Relaxed crystal structures

Sr4Ti2GeO10 (I4/mmm), relaxed in HSE06:
{"group": "I4/mmm", "cell": {"a": 3.875, "c": 27.793}, "sites": [["Sr", "4e", 0, 0, 0.4338], ["Sr", "4e", 0, 0, 0.2981], ["Ge", "2a", 0, 0, 0], ["Ti", "4e", 0, 0, 0.1388], ["O", "4c", 0, 0.5, 0], ["O", "4e", 0, 0, 0.0668], ["O", "8g", 0, 0.5, 0.1379], ["O", "4e", 0, 0, 0.2083]]}

Sr4Ti2SnO10 (Cmce), relaxed in HSE06:
{"group": "Cmce", "cell": {"a": 28.479, "b": 5.554, "c": 5.554}, "sites": [["Sr", "8d", 0.2968, 0, 0], ["Sr", "8d", 0.4267, 0, 0], ["Ti", "8d", 0.1422, 0, 0], ["Sn", "4a", 0, 0, 0], ["O", "8d", 0.0729, 0, 0], ["O", "8d", 0.2098, 0, 0], ["O", "8f", 0, 0.1904, 0.3096], ["O", "16g", 0.1414, 0.2464, 0.7464]]}

Sr4HfTi2O10 (Cmce), relaxed in HSE06:
{"group": "Cmce", "cell": {"a": 28.519, "b": 5.582, "c": 5.582}, "sites": [["Sr", "8d", 0.2968, 0, 0], ["Sr", "8d", 0.4258, 0, 0], ["Ti", "8d", 0.1427, 0, 0], ["Hf", "4a", 0, 0, 0], ["O", "8d", 0.0736, 0, 0], ["O", "8d", 0.21, 0, 0], ["O", "8f", 0, 0.1846, 0.3154], ["O", "16g", 0.1417, 0.2469, 0.7469]]}

Sr4HfTi2O10 (Cmcm), relaxed in HSE06:
{"group": "Cmcm", "cell": {"a": 5.613, "b": 28.422, "c": 5.61}, "sites": [["Sr", "4c", 0, 0.8164, 0.25], ["Sr", "4c", 0, 0.6838, 0.25], ["Sr", "4c", 0, 0.9533, 0.25], ["Sr", "4c", 0, 0.5473, 0.25], ["Hf", "4c", 0, 0.3893, 0.25], ["Ti", "4c", 0, 0.2481, 0.25], ["Ti", "4c", 0, 0.1085, 0.25], ["O", "4c", 0, 0.3169, 0.25], ["O", "4c", 0, 0.4622, 0.25], ["O", "4c", 0, 0.1816, 0.25], ["O", "4c", 0, 0.0409, 0.25], ["O", "8d", 0.25, 0.25, 0], ["O", "16h", 0.258, 0.389, 0.9926]]}

Sr4HfTi2O10 (P21), relaxed in HSE06:
{"group": "P2_1", "cell": {"a": 5.598, "b": 5.615, "c": 14.506, "beta": 100.97}, "sites": [["Hf", "2a", 0.8887, -0.0013, 0.2777], ["Ti", "2a", 0.7486, 0.0165, 0.9969], ["Ti", "2a", 0.6092, -0.001, 0.7185], ["Sr", "2a", 0.3145, 0.0061, 0.1331], ["Sr", "2a", 0.1858, 1.0066, 0.8678], ["Sr", "2a", 0.4573, 1.0043, 0.4079], ["Sr", "2a", 0.0418, -0.0076, 0.5936], ["O", "2a", 0.0063, 0.2373, 0.0065], ["O", "2a", 0.4886, 0.7487, 0.9933], ["O", "2a", 0.816, 0.9683, 0.1335], ["O", "2a", 0.6802, 0.019, 0.8633], ["O", "2a", 0.9585, 0.0228, 0.4233], ["O", "2a", 0.5471, 0.9748, 0.5834], ["O", "2a", 0.1145, 0.2822, 0.2697], ["O", "2a", 0.5997, 0.2282, 0.2713], ["O", "2a", 0.6595, 0.714, 0.2838], ["O", "2a", 0.1751, 0.7669, 0.2839]]}
